Relaxed surfaces of MgAgGaSe3 (I-42d)

Miller indices refer to the conventional cell with roughly a = 5.9 Å, c = 34.3 Å. A slab's termination, or an adsorbate's site, needn't be the most stable one. Unless it was free, the lattice is the bulk crystal's, which may come from another functional.

A (105) slab (12 Ag, 12 Ga, 12 Mg and 36 Se atoms), relaxed in r2SCAN+rVV10 with the first 24 atoms held:
72
Lattice="5.978 0 0 -2.989 22.4454 0 0 0 27.3987" pbc="T T F"
Mg 2.989 2.267 11.715
Se 1.375 4.231 11.66
Se 1.64 0.127 11.968
Ga 0 20.575 12.029
Se -1.494 18.677 12.19
Ag 0 16.494 12.393
Mg 0 12.495 12.83
Se -1.64 14.476 12.755
Ga 0 8.357 13.144
Se -1.375 10.337 13.103
Se 4.594 6.386 13.388
Ga 0 4.414 13.632
Se 4.603 2.435 13.673
Mg 0 0.277 13.946
Se 1.349 20.741 14.021
Ag 2.989 18.723 14.383
Se 1.494 16.54 14.585
Ga 2.989 14.642 14.747
Se 1.64 12.644 14.808
Se 1.375 8.541 15.116
Mg 2.989 10.504 15.061
Ag 2.989 6.505 15.498
Se 1.384 4.395 15.618
Ag 2.989 2.286 15.739
Se 1.531 8.439 7.23
Se 1.542 0.204 7.261
Se 1.482 4.07 7.449
Mg 2.587 6.323 7.863
Ga 2.559 2.077 8.088
Se -1.811 18.39 8.161
Se -1.461 14.228 8.545
Ag -0.5 20.623 8.499
Se 4.491 10.295 8.642
Ga 0.094 8.443 9.037
Mg -0.412 16.531 9.068
Se 4.679 6.415 9.223
Ga -0.407 12.25 9.258
Mg -0.07 4.215 9.498
Ag 0.401 0.124 9.608
Se 4.399 2.117 9.577
Se 1.535 20.58 10.139
Ga 3.02 18.671 10.209
Se 1.702 16.608 10.412
Mg 2.955 14.422 10.587
Se 1.427 12.372 10.716
Ag 3.182 10.267 10.9
Ag 2.997 6.295 11.238
Se 1.344 8.381 11.157
Se 1.375 0.262 16.098
Mg 0.003 20.777 16.172
Se -1.285 18.575 16.377
Se -1.438 14.604 16.614
Ga 0.03 16.533 16.561
Se 4.395 10.66 17.201
Ag 0.431 12.623 17.18
Mg -0.07 8.569 17.266
Se 4.655 6.371 17.518
Ga 0.056 4.351 17.676
Se 4.61 2.394 17.814
Mg 2.654 18.476 17.828
Ga 0.087 0.465 18.141
Se 1.725 20.84 18.063
Ag 2.536 14.557 18.259
Ga 2.555 10.708 18.69
Se 1.124 16.711 18.657
Mg 2.595 6.511 18.885
Se 1.464 8.723 19.329
Ag 2.563 2.312 19.369
Se 1.551 12.572 19.537
Ag -0.086 21.758 19.459
Se 1.276 4.582 19.678
Se 0.957 0.503 20.326

A (110) slab (12 Ag, 12 Ga, 12 Mg and 36 Se atoms), relaxed in r2SCAN+rVV10:
72
Lattice="8.4542 0 0 -4.2271 16.7465 0 0 0 25.3422" pbc="T T F"
Se 0.081 7.075 6.819
Se 3.982 12.56 6.798
Se 4.119 1.385 7.231
Se 0.27 1.521 7.249
Se 4.274 6.896 7.479
Se 0.01 12.401 7.478
Mg -1.934 8.036 7.832
Ag 6.386 2.417 7.935
Mg 2.039 8.089 7.914
Ga 2.134 13.395 7.88
Ga 2.24 2.528 7.987
Ag -2.419 13.509 8.003
Ag 0.016 6.042 9.181
Ag 4.15 11.509 9.189
Mg 0.027 0.053 9.31
Se 2.167 15.3 9.284
Mg 4.278 0.009 9.374
Se 2.181 4.373 9.47
Ga 4.281 5.608 9.499
Se -2.104 9.895 9.552
Ga -0.098 11.221 9.565
Se 6.354 4.378 9.654
Se 1.969 9.95 9.675
Se -2.107 15.385 9.76
Se -0.196 1.444 11.477
Se 4.421 1.507 11.495
Se 4.192 7.038 11.456
Ag 2.086 2.751 11.581
Ga 6.366 2.941 11.607
Se -0.096 12.601 11.571
Ag 2.13 14.062 11.643
Se 0.02 7.006 11.699
Mg -2.129 8.453 11.703
Se 4.338 12.58 11.666
Ga -2.112 13.943 11.702
Mg 2.107 8.477 11.751
Mg -0.015 0.079 13.639
Mg 4.22 0.104 13.592
Ga 0.001 5.57 13.64
Se -2.094 15.379 13.643
Se 6.451 4.206 13.676
Ag 4.244 5.688 13.699
Ga 4.252 11.314 13.735
Se 2.017 4.228 13.771
Se 2.307 9.88 13.847
Ag -0.028 11.124 13.762
Se -2.31 9.817 13.865
Se 2.078 15.411 13.886
Se 0.006 7.012 15.582
Se 4.082 1.577 15.668
Se 4.241 12.751 15.688
Se 0.009 1.522 15.79
Ga 2.016 2.848 15.777
Ga 2.167 13.981 15.843
Se 0.067 12.746 15.872
Mg -2.086 8.426 16.032
Mg 2.165 8.382 15.968
Se 4.281 6.927 16.058
Ag 6.263 3.136 16.154
Ag -2.097 14.415 16.161
Ag -0.306 5.136 17.339
Ag 4.272 10.79 17.408
Ga 0.127 10.901 17.355
Mg -0.075 16.463 17.428
Ga 4.248 5.022 17.462
Mg -4.047 16.409 17.51
Se 2.124 4.028 17.865
Se 2.161 15.269 17.863
Se 2.005 9.758 18.111
Se -1.843 9.894 18.093
Se 6.096 4.187 18.545
Se -2.033 15.448 18.523

A (107) slab (24 Ag, 24 Ga, 24 Mg and 72 Se atoms), relaxed in r2SCAN+rVV10 with the first 54 atoms held:
144
Lattice="11.956 0 0 -2.989 26.7995 0 0 0 25.6066" pbc="T T F"
Se 4.364 10.642 10.741
Se 10.342 10.642 10.741
Se -1.605 14.813 10.936
Se 4.373 14.813 10.936
Se -1.614 18.984 11.13
Se 4.364 18.984 11.13
Ag 0 16.913 11.168
Ag 5.978 16.913 11.168
Mg 0 20.929 11.402
Mg 5.978 20.929 11.402
Se -1.349 23.081 11.509
Se 4.629 23.081 11.509
Ga 0 25.061 11.782
Ga 5.978 25.061 11.782
Se 1.494 0.16 11.938
Se 7.472 0.16 11.938
Ag 2.989 2.346 12.102
Ag 8.967 2.346 12.102
Se 1.349 4.396 12.081
Se 7.327 4.396 12.081
Mg 2.989 6.363 12.336
Mg 8.967 6.363 12.336
Se 1.614 8.536 12.427
Se 7.592 8.536 12.427
Ga 2.989 10.494 12.715
Ga 8.967 10.494 12.715
Se 1.605 12.479 12.803
Se 7.583 12.479 12.803
Ga 2.989 14.464 12.891
Ga 8.967 14.464 12.891
Se 1.614 16.422 13.18
Se 7.592 16.422 13.18
Mg 2.989 18.596 13.27
Mg 8.967 18.596 13.27
Se 1.349 20.562 13.526
Se 7.327 20.562 13.526
Ag 2.989 22.612 13.505
Ag 8.967 22.612 13.505
Se 1.494 24.798 13.668
Se 7.472 24.798 13.668
Ga 2.989 26.697 13.825
Ga 8.967 26.697 13.825
Se 4.629 1.877 14.097
Se 10.607 1.877 14.097
Mg 0 4.029 14.204
Mg 5.978 4.029 14.204
Ag 0 8.045 14.439
Ag 5.978 8.045 14.439
Se 4.364 5.975 14.476
Se 10.342 5.975 14.476
Se 4.373 10.145 14.671
Se 10.351 10.145 14.671
Se 4.364 14.316 14.866
Se 10.342 14.316 14.866
Se -1.447 18.947 7.181
Se 4.172 23.597 7.225
Se -2.003 23.812 7.207
Ag -1.334 21.416 7.355
Se 1.711 0.975 7.513
Se 7.659 0.964 7.504
Se 7.188 9.129 8.131
Se 1.194 9.165 8.128
Ag 5.95 22.125 8.113
Mg -0.427 25.46 8.106
Mg 5.557 25.467 8.083
Se 1.393 4.748 8.188
Se 7.373 4.739 8.189
Se 1.482 13.305 8.424
Se 7.482 13.267 8.419
Ga 2.625 2.778 8.63
Ga 8.59 2.762 8.628
Ag 2.511 7.108 8.807
Ag 8.509 7.083 8.834
Se 1.486 17.101 8.812
Se 7.473 17.109 8.937
Mg 2.497 11.042 9.049
Mg 8.488 11.017 9.033
Ga 9.138 18.942 8.995
Se 1.473 21.05 9.263
Ga 8.496 15.087 9.44
Mg 3.034 23.159 9.435
Mg 8.989 23.185 9.433
Ga 2.535 15.078 9.47
Se 7.661 20.942 9.488
Ag 0.206 0.426 9.588
Ag 6.172 0.418 9.595
Ga 2.509 19.03 9.688
Se 1.418 25.215 9.812
Se 7.376 25.25 9.827
Se 10.543 2.586 9.948
Se 4.573 2.591 9.957
Ga -0.048 4.615 10.109
Ga 5.923 4.627 10.102
Se 4.578 6.584 10.321
Se 10.574 6.584 10.349
Mg 0.079 8.709 10.312
Mg 6.042 8.698 10.302
Ag 0.082 12.692 10.581
Ag 6.078 12.673 10.56
Ag 0.1 12.285 15.046
Ag 6.06 12.266 15.025
Mg 6.057 16.248 15.294
Mg 0.064 16.26 15.305
Se -1.402 18.374 15.286
Se 4.598 18.374 15.256
Ga -0.06 20.333 15.503
Ga 5.935 20.341 15.499
Se 4.574 22.371 15.65
Se -1.415 22.368 15.657
Se -1.591 26.508 15.779
Se 4.407 26.543 15.795
Ga 8.487 5.929 15.919
Ag 0.2 24.53 16.016
Ag 6.176 24.542 16.012
Se 1.682 4.017 16.119
Ga 8.513 9.881 16.137
Mg 3.012 1.775 16.173
Mg 9.011 1.798 16.173
Ga 2.518 9.871 16.165
Se 7.452 3.907 16.344
Ga 3.16 6.017 16.612
Mg 2.509 13.941 16.573
Mg 8.476 13.917 16.557
Se 1.495 7.85 16.669
Se 7.463 7.858 16.794
Ag 2.534 17.864 16.77
Ag 8.485 17.861 16.801
Ga 2.623 22.187 16.972
Ga 8.591 22.189 16.983
Se 1.504 11.69 17.187
Se 7.461 11.654 17.183
Se 1.402 20.212 17.408
Se 7.365 20.217 17.428
Ag -0.027 2.832 17.494
Se 1.206 15.826 17.476
Se 7.176 15.796 17.478
Mg 2.561 26.3 17.5
Mg 8.546 26.288 17.524
Se 1.707 23.987 18.091
Se 7.663 23.99 18.103
Ag 4.644 3.543 18.251
Se 3.973 1.148 18.4
Se 10.151 1.358 18.381
Se 4.532 6.012 18.425

A (106) slab (24 Ag, 24 Ga, 24 Mg and 72 Se atoms), relaxed in r2SCAN+rVV10 with the first 48 atoms held:
144
Lattice="5.978 0 0 0 49.0743 0 0 0 24.8468" pbc="T T F"
Ag 0 2.344 11.332
Se 4.483 4.537 11.328
Ga 0 6.441 11.34
Ag 0 14.613 11.332
Se 4.364 20.898 11.28
Se 4.629 25.013 11.346
Se 4.338 33.147 11.298
Se 4.603 37.301 11.328
Ga 0 43.247 11.34
Mg 0 10.59 11.403
Se 4.373 16.725 11.403
Mg 0 22.859 11.403
Mg 0 35.127 11.403
Se 4.594 41.262 11.403
Mg 0 47.396 11.403
Se 4.338 0.302 11.509
Se 4.629 8.436 11.461
Se 4.364 12.551 11.527
Ag 0 18.836 11.475
Ga 0 27.008 11.467
Se 4.483 28.912 11.479
Ag 0 31.105 11.475
Ga 0 39.276 11.467
Se 4.603 45.222 11.479
Se 1.349 6.426 13.338
Se 1.375 43.251 13.32
Mg 2.989 8.406 13.443
Se 1.614 10.579 13.368
Se 1.605 14.54 13.443
Ga 2.989 16.525 13.38
Mg 2.989 20.674 13.443
Ag 2.989 24.697 13.372
Se 1.494 26.889 13.368
Ga 2.989 28.794 13.38
Mg 2.989 32.943 13.443
Ag 2.989 36.965 13.372
Se 1.384 39.077 13.443
Mg 2.989 45.211 13.443
Se 1.64 47.366 13.386
Ga 2.989 0.286 13.507
Se 1.494 2.191 13.519
Ag 2.989 4.383 13.515
Ga 2.989 12.554 13.507
Se 1.614 18.501 13.519
Se 1.349 22.654 13.549
Se 1.64 30.789 13.501
Ag 2.989 41.189 13.515
Se 1.375 34.903 13.567
Se 4.562 8.874 6.775
Se 4.563 41.65 6.927
Se 4.679 45.455 6.865
Se 4.137 25.265 7.035
Se 4.691 29.384 6.983
Se 4.201 37.584 7.001
Se 4.24 21.091 7.203
Se 4.477 0.374 7.274
Se 4.164 4.564 7.288
Se 4.485 12.707 7.333
Se 4.268 16.871 7.326
Se 4.366 33.191 7.377
Ag 5.493 6.744 7.831
Ga 5.554 10.668 7.79
Mg 5.568 27.129 7.755
Ag 5.499 35.556 7.839
Mg 5.583 39.438 7.8
Ga 5.607 43.476 7.838
Ag 5.576 19.071 7.913
Ag 5.525 23.292 7.873
Mg 5.545 2.613 8.019
Mg 5.604 14.908 7.965
Ga 5.61 31.263 7.967
Ga 5.372 47.404 8.054
Ag 3.401 8.619 9.095
Ag 3.213 29.033 9.117
Ag 3.166 41.364 9.15
Ga 3.069 20.944 9.209
Mg 3.074 37.302 9.219
Ag 3.374 45.563 9.183
Mg 2.94 0.413 9.342
Se 1.424 10.591 9.279
Se 1.68 14.915 9.347
Ga 3.059 16.982 9.348
Mg 3.013 25.013 9.261
Se 1.576 31.198 9.31
Ga 2.944 33.228 9.32
Se 1.424 47.413 9.283
Se 1.687 2.608 9.361
Ga 3.015 4.677 9.352
Mg 2.911 12.712 9.367
Se 1.664 18.918 9.408
Se 1.589 22.862 9.428
Se 1.597 35.21 9.384
Se 1.42 43.5 9.374
Se 1.544 6.597 9.463
Se 1.411 27.081 9.5
Se 1.463 39.353 9.525
Se 4.451 16.449 15.321
Se 4.4 28.72 15.347
Se 4.533 0.13 15.384
Se 4.578 32.94 15.419
Se 4.653 36.884 15.438
Ga 0.026 2.05 15.495
Se 4.676 4.119 15.486
Mg 5.929 6.314 15.504
Se 4.409 12.301 15.473
Se 4.586 20.592 15.463
Ga 5.933 22.574 15.526
Se 4.565 24.603 15.537
Ga 0.07 38.819 15.499
Se 4.669 40.886 15.5
Mg 5.9 43.09 15.479
Se 4.413 8.388 15.564
Mg 0.085 18.499 15.628
Mg 0.024 30.789 15.586
Ga 0.08 34.858 15.638
Se 4.413 45.211 15.568
Ag 0.385 10.239 15.664
Ag 0.177 14.437 15.697
Ag 0.224 26.769 15.729
Ag 0.412 47.183 15.751
Mg 2.556 4.115 16.828
Ga 2.383 8.398 16.793
Ga 2.621 24.538 16.88
Ag 2.587 36.731 16.934
Mg 2.615 40.894 16.881
Ga 2.618 12.326 17.009
Mg 2.594 16.363 17.046
Ag 2.51 20.246 17.008
Ag 2.536 32.51 16.974
Ag 2.504 49.058 17.015
Mg 2.579 28.673 17.092
Ga 2.565 45.134 17.057
Se 1.377 22.611 17.47
Se 1.279 38.931 17.521
Se 1.496 43.094 17.513
Se 1.175 2.163 17.558
Se 1.488 6.353 17.573
Se 1.251 34.711 17.644
Se 1.212 18.217 17.846
Se 1.148 30.537 17.812
Se 1.574 14.151 17.92
Se 1.702 26.418 17.864
Se 1.69 10.347 17.981
Se 1.573 46.927 18.072

A (105) slab (24 Ag, 24 Ga, 24 Mg and 72 Se atoms), relaxed in r2SCAN+rVV10 with the first 54 atoms held:
144
Lattice="11.956 0 0 -2.989 22.4454 0 0 0 27.7805" pbc="T T F"
Ag 0 20.99 11.54
Ag 5.978 20.99 11.54
Se -1.605 18.88 11.66
Se 4.373 18.88 11.66
Ag 0 16.771 11.781
Ag 5.978 16.771 11.781
Mg 0 12.771 12.218
Mg 5.978 12.771 12.218
Se -1.614 14.735 12.162
Se 4.364 14.735 12.162
Ga 0 8.634 12.532
Ga 5.978 8.634 12.532
Se -1.349 10.631 12.471
Se 4.629 10.631 12.471
Se 4.483 6.736 12.693
Se 10.461 6.736 12.693
Ag 0 4.553 12.896
Ag 5.978 4.553 12.896
Mg 0 0.553 13.333
Mg 5.978 0.553 13.333
Se 4.338 2.535 13.258
Se 10.316 2.535 13.258
Ga 2.989 18.862 13.647
Ga 8.967 18.862 13.647
Se 1.614 20.841 13.605
Se 7.592 20.841 13.605
Se 1.605 16.89 13.89
Se 7.583 16.89 13.89
Ga 2.989 14.918 14.134
Ga 8.967 14.918 14.134
Se 1.614 12.939 14.175
Se 7.592 12.939 14.175
Mg 2.989 10.781 14.448
Mg 8.967 10.781 14.448
Se 1.349 8.8 14.523
Se 7.327 8.8 14.523
Ag 2.989 6.782 14.885
Ag 8.967 6.782 14.885
Se 1.494 4.599 15.088
Se 7.472 4.599 15.088
Ga 2.989 2.701 15.249
Ga 8.967 2.701 15.249
Se 1.64 0.703 15.31
Se 7.618 0.703 15.31
Se -1.614 19.045 15.618
Se 4.364 19.045 15.618
Mg 0 21.009 15.563
Mg 5.978 21.009 15.563
Ag 0 17.009 16
Ag 5.978 17.009 16
Se -1.605 14.9 16.12
Se 4.373 14.9 16.12
Ag 0 12.79 16.241
Ag 5.978 12.79 16.241
Se 1.539 0.877 7.201
Se -1.743 18.667 7.601
Se 4.128 18.678 7.554
Se 4.538 10.686 7.746
Se 10.496 10.696 7.75
Ag -0.766 21.003 7.752
Se 4.436 14.54 7.952
Se -1.555 14.558 7.973
Mg -0.419 16.753 8.426
Mg 5.537 16.761 8.373
Ag 5.932 20.126 8.361
Se 10.117 6.545 8.629
Ga 5.537 12.548 8.597
Ga -0.466 12.559 8.6
Se 4.165 6.477 8.658
Ga 0.215 0.737 9.043
Se 4.524 2.392 9.002
Se 10.435 2.408 8.978
Ag -0.452 8.704 9.019
Ag 5.513 8.673 9.006
Se 1.52 20.849 9.295
Mg -0.395 4.63 9.363
Mg 5.622 4.66 9.565
Ga 9.022 18.997 9.615
Se 7.811 21.071 9.596
Se 7.608 16.965 9.738
Ga 3.002 18.94 9.653
Ga 5.543 0.46 9.762
Se 1.661 16.9 9.766
Mg 2.906 14.683 10.015
Mg 8.854 14.745 10.021
Ag 3.431 10.63 10.106
Ag 9.385 10.63 10.11
Se 1.39 12.61 10.07
Se 7.379 12.634 10.078
Ga 3.006 6.725 10.708
Ga 9.017 6.746 10.707
Se 1.557 8.674 10.659
Se 7.525 8.665 10.657
Se 1.649 4.71 10.866
Se 7.703 4.704 10.942
Mg 2.961 2.546 11.078
Mg 9.044 2.551 11.053
Se 1.374 0.613 11.216
Se 7.377 0.58 11.207
Se 4.363 10.721 16.564
Se 10.366 10.754 16.575
Mg 0.077 8.784 16.728
Mg 5.949 8.789 16.702
Se 10.693 6.631 16.837
Se 4.638 6.624 16.915
Se 4.548 2.663 17.12
Se 10.513 2.666 17.125
Ga 0.046 4.587 17.073
Ga 6 4.611 17.073
Ag 0.435 0.705 17.674
Ag 6.405 0.701 17.672
Se 1.401 21.145 17.702
Se 7.368 21.171 17.71
Mg 2.877 19.036 17.759
Mg 8.883 19.095 17.766
Ga 8.531 10.875 18.018
Se 1.632 16.816 18.041
Se 7.637 16.879 18.016
Ga 8.978 14.838 18.127
Mg 8.612 6.675 18.215
Se 1.834 12.709 18.184
Ga 3.045 14.784 18.166
Mg 2.593 6.704 18.418
Se 7.496 12.93 18.485
Ga 3.205 10.598 18.737
Ag 2.541 2.631 18.763
Ag 8.5 2.659 18.773
Se 1.468 8.926 18.803
Se 7.512 8.942 18.778
Se 1.15 4.787 19.15
Se 7.156 4.859 19.124
Ga -0.439 21.219 19.186
Ga 5.511 21.234 19.178
Ag -0.047 13.651 19.418
Mg -0.439 17.009 19.407
Mg 5.557 17.036 19.357
Se -1.542 19.227 19.828
Se 4.422 19.234 19.808
Se 1.548 0.633 20.034
Se 7.509 0.654 20.032
Ag 5.209 12.782 20.032
Se -1.852 15.096 20.226
Se 4.235 15.119 20.18
Se 4.528 10.461 20.58

A (107) slab (12 Ag, 12 Ga, 12 Mg and 36 Se atoms), relaxed in r2SCAN+rVV10 with the first 27 atoms held:
72
Lattice="5.978 0 0 -2.989 26.7995 0 0 0 25.412" pbc="T T F"
Se 4.364 10.642 10.741
Ag 0 12.712 10.703
Se -1.605 14.813 10.936
Se -1.614 18.984 11.13
Ag 0 16.913 11.168
Mg 0 20.929 11.402
Se -1.349 23.081 11.509
Ga 0 25.061 11.782
Se 1.494 0.16 11.938
Ag 2.989 2.346 12.102
Se 1.349 4.396 12.081
Mg 2.989 6.363 12.336
Se 1.614 8.536 12.427
Ga 2.989 10.494 12.715
Se 1.605 12.479 12.803
Ga 2.989 14.464 12.891
Se 1.614 16.422 13.18
Mg 2.989 18.596 13.27
Se 1.349 20.562 13.526
Ag 2.989 22.612 13.505
Se 1.494 24.798 13.668
Ga 2.989 26.697 13.825
Se 4.629 1.877 14.097
Mg 0 4.029 14.204
Ag 0 8.045 14.439
Se 4.364 5.975 14.476
Se 4.373 10.145 14.671
Se -1.504 19.026 7.267
Se -1.757 23.613 7.25
Se 1.741 0.926 7.507
Ag -0.666 21.348 7.819
Se 1.244 9.14 8.14
Mg -0.347 25.402 8.097
Se 1.417 4.735 8.2
Se 1.43 13.296 8.528
Ga 2.623 2.738 8.617
Ag 2.543 7.089 8.847
Se 1.452 17.147 8.919
Mg 2.496 11.08 9.036
Ga 3.031 19.07 9.061
Se 1.565 21.029 9.385
Mg 3.025 23.129 9.384
Ga 2.493 15.154 9.457
Ag 0.212 0.421 9.56
Se 1.452 25.246 9.859
Se 4.575 2.581 9.965
Ga -0.056 4.607 10.085
Mg 0.069 8.723 10.285
Se 4.608 6.581 10.369
Se -1.546 14.24 14.844
Ag 0.194 12.226 15.044
Mg 0.076 16.244 15.275
Se -1.398 18.355 15.293
Ga -0.042 20.309 15.48
Se -1.421 22.346 15.671
Se -1.62 26.492 15.827
Ag 0.208 24.487 15.988
Mg 3.04 1.653 16.139
Ga 2.526 10.021 16.14
Se 1.635 3.914 16.215
Ga 2.711 6.055 16.159
Mg 2.57 14.01 16.548
Se 1.475 7.961 16.782
Ag 2.521 17.855 16.798
Ga 2.613 22.137 16.983
Se 1.535 11.755 17.271
Se 1.37 20.19 17.435
Ag -0.187 2.812 17.518
Se 1.188 15.807 17.481
Mg 2.494 26.196 17.518
Se 1.647 23.924 18.121
Se 4.087 1.274 18.401

A (107) slab (12 Ag, 12 Ga, 12 Mg and 36 Se atoms), relaxed in r2SCAN+rVV10 with the first 27 atoms held:
72
Lattice="5.978 0 0 -2.989 26.7995 0 0 0 25.412" pbc="T T F"
Se 4.364 10.642 10.741
Ag 0 12.712 10.703
Se -1.605 14.813 10.936
Se -1.614 18.984 11.13
Ag 0 16.913 11.168
Mg 0 20.929 11.402
Se -1.349 23.081 11.509
Ga 0 25.061 11.782
Se 1.494 0.16 11.938
Ag 2.989 2.346 12.102
Se 1.349 4.396 12.081
Mg 2.989 6.363 12.336
Se 1.614 8.536 12.427
Ga 2.989 10.494 12.715
Se 1.605 12.479 12.803
Ga 2.989 14.464 12.891
Se 1.614 16.422 13.18
Mg 2.989 18.596 13.27
Se 1.349 20.562 13.526
Ag 2.989 22.612 13.505
Se 1.494 24.798 13.668
Ga 2.989 26.697 13.825
Se 4.629 1.877 14.097
Mg 0 4.029 14.204
Ag 0 8.045 14.439
Se 4.364 5.975 14.476
Se 4.373 10.145 14.671
Se -1.508 19.027 7.269
Se -1.729 23.587 7.26
Se 1.735 0.927 7.507
Ag -0.635 21.325 7.835
Se 1.239 9.139 8.141
Mg -0.35 25.408 8.099
Se 1.409 4.73 8.198
Se 1.429 13.293 8.525
Ga 2.623 2.739 8.619
Ag 2.534 7.082 8.841
Se 1.455 17.142 8.918
Mg 2.495 11.073 9.04
Ga 3.029 19.056 9.072
Se 1.574 21.028 9.387
Mg 3.028 23.142 9.389
Ga 2.496 15.144 9.456
Ag 0.215 0.429 9.567
Se 1.451 25.249 9.856
Se 4.573 2.583 9.964
Ga -0.055 4.611 10.091
Mg 0.071 8.72 10.29
Se 4.602 6.582 10.361
Se -1.546 14.245 14.84
Ag 0.185 12.224 15.046
Mg 0.079 16.243 15.278
Se -1.396 18.355 15.289
Ga -0.044 20.311 15.481
Se -1.423 22.343 15.67
Se -1.615 26.482 15.821
Ag 0.211 24.482 15.99
Mg 3.033 1.66 16.144
Ga 2.531 9.993 16.147
Se 1.635 3.905 16.203
Ga 2.794 6.032 16.267
Mg 2.57 13.998 16.544
Se 1.473 7.951 16.768
Ag 2.522 17.856 16.794
Ga 2.611 22.142 16.984
Se 1.542 11.745 17.257
Se 1.372 20.19 17.433
Ag -0.172 2.801 17.517
Se 1.196 15.804 17.478
Mg 2.5 26.199 17.514
Se 1.648 23.927 18.125
Se 4.093 1.271 18.399

A (107) slab (24 Ag, 24 Ga, 24 Mg and 72 Se atoms), relaxed in r2SCAN+rVV10 with the first 54 atoms held:
144
Lattice="5.978 0 0 0 53.5991 0 0 0 25.6066" pbc="T T F"
Se 4.364 10.642 10.741
Se 1.375 37.441 10.741
Se 4.373 14.813 10.936
Se 1.384 41.612 10.936
Se 4.364 18.984 11.13
Se 1.375 45.783 11.13
Ag 0 16.913 11.168
Ag 2.989 43.712 11.168
Mg 0 20.929 11.402
Mg 2.989 47.729 11.402
Se 4.629 23.081 11.509
Se 1.64 49.881 11.509
Ga 0 25.061 11.782
Ga 2.989 51.861 11.782
Se 1.494 0.16 11.938
Se 4.483 26.959 11.938
Ag 2.989 2.346 12.102
Se 1.349 4.396 12.081
Ag 0 29.146 12.102
Se 4.338 31.196 12.081
Mg 2.989 6.363 12.336
Mg 0 33.162 12.336
Se 1.614 8.536 12.427
Se 4.603 35.335 12.427
Ga 2.989 10.494 12.715
Ga 0 37.294 12.715
Se 1.605 12.479 12.803
Se 4.594 39.279 12.803
Ga 2.989 14.464 12.891
Ga 0 41.263 12.891
Se 1.614 16.422 13.18
Se 4.603 43.222 13.18
Mg 2.989 18.596 13.27
Mg 0 45.395 13.27
Se 1.349 20.562 13.526
Ag 2.989 22.612 13.505
Se 4.338 47.361 13.526
Ag 0 49.411 13.505
Se 1.494 24.798 13.668
Se 4.483 51.598 13.668
Ga 2.989 26.697 13.825
Ga 0 53.496 13.825
Se 4.629 1.877 14.097
Se 1.64 28.676 14.097
Mg 0 4.029 14.204
Mg 2.989 30.829 14.204
Ag 0 8.045 14.439
Ag 2.989 34.845 14.439
Se 4.364 5.975 14.476
Se 1.375 32.774 14.476
Se 4.373 10.145 14.671
Se 1.384 36.945 14.671
Se 4.364 14.316 14.866
Se 1.375 41.116 14.866
Se 1.054 50.457 7.226
Se 4.489 18.981 7.284
Se 4.329 23.524 7.293
Se 1.668 0.985 7.503
Se 4.709 27.719 7.481
Ag 5.38 21.253 7.842
Se 1.221 9.154 8.132
Mg 5.62 25.44 8.114
Se 4.15 35.869 8.113
Ag 2.744 48.903 8.123
Mg 2.491 52.282 8.105
Se 1.397 4.754 8.185
Se 4.36 31.486 8.171
Se 1.504 13.302 8.424
Se 4.503 39.953 8.39
Ga 2.608 2.781 8.63
Ga 5.608 29.526 8.615
Se 4.509 43.723 8.715
Ag 2.536 7.113 8.818
Ag 5.489 33.819 8.805
Se 1.457 17.131 8.911
Mg 2.502 11.07 9.041
Mg 5.514 37.689 9.017
Ga 3.027 19.033 9.092
Ga 2.52 15.139 9.444
Se 1.584 21.018 9.37
Mg 3.03 23.173 9.41
Ga 5.516 41.729 9.442
Se 4.591 47.786 9.361
Mg 5.976 50.003 9.473
Ag 0.188 0.444 9.601
Ag 3.23 27.241 9.585
Se 1.456 25.247 9.844
Se 4.367 52.055 9.802
Se 4.56 2.596 9.951
Se 1.575 29.365 9.95
Ga 5.929 4.632 10.101
Ga 2.937 31.394 10.113
Ga 5.092 45.513 10.197
Se 4.59 6.586 10.33
Mg 0.065 8.725 10.293
Se 1.585 33.36 10.317
Mg 3.051 35.466 10.323
Ag 0.083 12.712 10.55
Ag 3.099 39.461 10.577
Ag 0.11 12.297 15.03
Ag 3.072 39.046 15.056
Mg 0.062 16.292 15.283
Se 4.574 18.398 15.29
Mg 3.054 43.032 15.313
Se 1.601 45.171 15.276
Ga 2.103 6.245 15.409
Ga 5.926 20.364 15.494
Ga 2.94 47.126 15.505
Se 4.564 22.393 15.656
Se 1.571 49.162 15.656
Se 4.445 26.511 15.763
Se 1.378 53.302 15.805
Ag 0.241 24.517 16.022
Ag 3.177 51.314 16.006
Mg 2.987 1.755 16.133
Se 1.602 3.971 16.245
Ga 2.527 10.028 16.165
Mg 0.041 28.585 16.197
Se 4.573 30.74 16.237
Ga 5.509 36.619 16.163
Ga 0.038 32.725 16.515
Mg 2.525 14.069 16.589
Mg 5.491 40.688 16.565
Se 4.446 34.627 16.696
Ag 2.5 17.938 16.801
Ag 5.525 44.645 16.788
Se 1.52 8.035 16.891
Ga 2.619 22.232 16.992
Ga 5.597 48.976 16.977
Se 1.514 11.804 17.216
Se 4.493 38.455 17.182
Se 1.371 20.272 17.435
Se 4.386 47.004 17.422
Ag 5.733 2.855 17.483
Se 1.161 15.889 17.493
Mg 2.631 26.318 17.492
Se 4.21 42.604 17.475
Mg 5.48 53.074 17.501
Ag 2.391 30.505 17.765
Se 1.72 24.038 18.126
Se 4.657 50.772 18.103
Se 1.34 28.234 18.313
Se 1.5 32.776 18.322
Se 4.042 1.3 18.38
